Relaxed point defects in TcMo2Se3 (P21/m)

Each is one defect in a periodic cell, named by the atoms that it adds and removes. Nearby atoms may have rearranged, and its site needn't be the most stable one. Unless it was free, the lattice is the bulk crystal's, which may come from another functional.

One Se vacancy (Mo16Se23Tc8), relaxed in r2SCAN:
47
Lattice="4.3177 -4.4351 -7.6017 4.3279 -4.4351 7.6057 -12.9634 -4.4351 7.5976" pbc="T T T"
Se 3.575 -5.554 -4.742
Se 0.761 -3.328 -2.955
Se -2.087 -5.551 -2.147
Tc 0.39 -5.552 -1.533
Mo -1.074 -7.765 -1.118
Mo -1.068 -3.327 -1.128
Se 2.858 -5.552 -0.873
Mo 1.473 -7.765 -0.463
Mo 1.473 -3.328 -0.475
Mo -1.455 -5.543 0.374
Mo -1.453 -1.111 0.375
Se -2.847 -7.755 0.782
Se 5.801 -7.769 0.784
Se -2.842 -3.327 0.77
Mo 1.087 -5.544 1.028
Tc -9.018 -7.772 1.435
Tc -0.374 -7.754 1.438
Tc -0.371 -3.328 1.43
Se 2.109 -3.328 2.046
Se -6.537 -7.77 2.054
Se 2.106 -7.756 2.058
Se -0.758 -9.94 2.895
Se -0.745 -5.539 2.859
Se -3.562 -3.366 4.666
Se -6.377 -9.925 5.467
Se -6.379 -5.601 5.468
Se 2.243 -5.538 5.458
Tc -3.939 -9.968 6.129
Tc -3.941 -5.558 6.129
Tc 4.719 -5.538 6.073
Mo -5.389 -12.196 6.484
Mo -5.363 -7.763 6.562
Se -1.485 -9.924 6.737
Se -1.487 -5.601 6.736
Se -10.104 -5.539 6.725
Mo -2.842 -12.196 7.139
Mo -2.908 -7.762 7.197
Mo -5.774 -9.979 8.02
Mo -5.776 -5.547 8.019
Se -7.17 -7.763 8.455
Mo -11.876 -5.547 8.625
Mo -3.251 -9.979 8.671
Mo -3.252 -5.546 8.671
Tc -4.71 -7.763 9.106
Se -2.247 -7.762 9.733
Se -5.072 -10.018 10.496
Se -7.876 -7.724 12.269
